Relaxed point defects in CdTe (P63mc)

Each is one defect in a periodic cell, named by the atoms that it adds and removes. Nearby atoms may have rearranged, and its site needn't be the most stable one. Unless it was free, the lattice is the bulk crystal's, which may come from another functional.

Cd in place of one Te atom (Cd25Te23, charge -1, atomic moments summing to 0.4 μB), relaxed in r2SCAN+rVV10:
48
Lattice="9.2086 0 -7.5499 -4.6043 7.9748 -7.5499 4.6043 7.9748 7.5499" pbc="T T T"
Cd 4.552 5.471 -11.392
Te 4.587 5.315 -8.546
Te 2.314 9.296 -8.402
Te 6.88 9.287 -8.423
Cd 2.288 6.595 -7.541
Cd 6.901 6.598 -7.538
Cd -0.011 10.619 -7.509
Cd 9.188 10.636 -7.538
Cd 4.584 10.651 -7.418
Cd 6.942 14.673 -7.385
Cd 9.536 2.329 -5.087
Te 4.615 2.742 -4.808
Te -2.234 6.605 -4.759
Te 2.25 6.71 -4.717
Te 6.933 6.692 -4.713
Te 0.073 10.675 -4.681
Te 9.245 10.728 -4.716
Te 4.668 10.772 -4.605
Te 7.006 15.121 -4.599
Cd 0.007 5.196 -3.839
Cd 4.578 5.408 -3.844
Cd 6.969 9.351 -3.786
Cd 4.787 13.513 -3.806
Cd -2.184 9.256 -3.703
Cd 2.368 9.368 -3.719
Cd 8.64 4.663 -3.568
Cd 7.12 2.243 -3.537
Te 2.373 1.31 -1.077
Te 11.447 9.224 -1.119
Te -0.03 5.276 -1.021
Te 4.584 5.295 -0.981
Te 4.599 13.26 -0.969
Te 2.266 9.218 -0.89
Te 6.901 9.251 -0.949
Te -0.028 13.306 -0.934
Te 9.268 5.323 -0.843
Cd -0.045 2.557 -0.201
Cd 9.223 10.611 -0.09
Cd 6.902 6.576 0.013
Cd 4.587 10.583 -0.034
Cd 2.301 14.637 -0.037
Cd 2.262 6.525 0.088
Te 6.899 6.602 2.841
Te 4.584 10.491 2.797
Te 1.982 6.323 2.887
Cd 2.22 9.059 3.603
Cd 6.995 9.285 3.661
Cd 4.493 5.388 3.766
